Relaxed structures: Al0.125Ga0.875As/GaAs0.5625Sb0.4375 on GaAs(001)

Each layer is strained to the substrate's lattice, and an alloy is one quasirandom cell.

A superlattice of the two layers (Al4As39Ga44Sb9), relaxed in r2SCAN:
96
Lattice="7.9917 0 0 0 7.9917 0 0 0 35.0346" pbc="T T T"
Al 7.991 0.002 0.618
Ga 0.02 3.992 0.648
Ga 4.002 0.072 0.684
Ga 3.98 3.931 0.713
As 1.983 0.015 2.075
As 6.015 0.017 2.078
As 1.985 3.982 2.115
As 6.012 3.981 2.083
Ga 1.984 1.991 3.533
Al 6.011 1.998 3.52
Ga 2 6.002 3.504
Ga 5.994 5.995 3.492
As 4.001 1.997 4.927
As 3.999 5.997 4.923
As 7.99 5.997 4.926
As 7.988 1.996 4.956
Ga 3.995 3.998 6.349
Ga 3.996 0 6.353
Ga 0.001 4.002 6.359
Ga 0 7.987 6.363
As 2.001 3.999 7.776
As 5.991 3.999 7.775
As 2 7.989 7.777
As 5.992 7.99 7.776
Ga 1.998 1.999 9.197
Ga 5.993 1.998 9.195
Ga 1.999 5.994 9.199
Ga 5.993 5.995 9.197
As 3.997 1.995 10.618
As 7.989 1.992 10.619
As 3.997 5.998 10.614
As 7.99 6 10.618
Ga 4.002 4.002 12.027
Ga 7.984 3.997 12.029
Al 0 7.991 12.048
Ga 3.993 7.988 12.045
As 2.001 4.001 13.427
As 5.989 3.998 13.462
As 1.999 7.989 13.471
As 5.992 7.991 13.468
Ga 2.019 2.024 14.86
Al 5.975 1.999 14.879
Ga 1.997 5.97 14.878
Ga 5.991 5.992 14.896
As 0.009 2.023 16.255
As 3.987 2.02 16.314
As 0.008 5.974 16.309
As 3.982 5.969 16.312
Ga 0.07 0.03 17.652
Ga 7.988 3.969 17.742
Ga 3.909 7.987 17.692
Ga 4.001 3.997 17.783
As 1.974 0.018 19.159
Sb 6.004 0.004 19.21
As 1.981 3.981 19.17
As 6.012 3.967 19.219
Ga 1.991 2.001 20.624
Ga 1.936 5.995 20.551
Ga 6.09 5.894 20.703
Ga 5.991 2.068 20.769
As 0.047 2.011 22.12
As 3.938 2.015 22.127
As 0.071 5.978 22.119
Sb 3.959 5.983 22.168
Ga 0.076 0.002 23.539
Ga 0.095 3.992 23.557
Ga 3.9 0.118 23.655
Ga 3.886 3.884 23.674
As 1.953 0.037 25.117
Sb 6.02 0.044 25.144
As 1.953 3.958 25.121
Sb 6.022 3.957 25.144
Ga 1.989 5.981 26.491
Ga 1.911 2.012 26.606
Ga 5.98 5.998 26.707
Ga 6.116 1.999 26.827
As 0.083 2.025 28.232
Sb 3.95 2.011 28.24
Sb 0.057 5.982 28.222
Sb 3.92 5.97 28.236
Ga 0.114 0.111 29.71
Ga 0.032 3.901 29.797
Ga 3.868 7.987 29.834
Ga 3.98 3.989 29.914
As 1.947 0.039 31.309
Sb 6.028 0.024 31.25
As 6.038 3.944 31.267
As 1.965 3.959 31.305
Ga 6.125 5.892 32.72
Ga 1.888 5.989 32.668
Ga 1.994 2.006 32.795
Ga 5.994 2.068 32.845
As 0.01 2.012 34.246
As 0.023 5.977 34.238
Sb 3.992 5.98 34.179
As 3.984 2.018 34.25
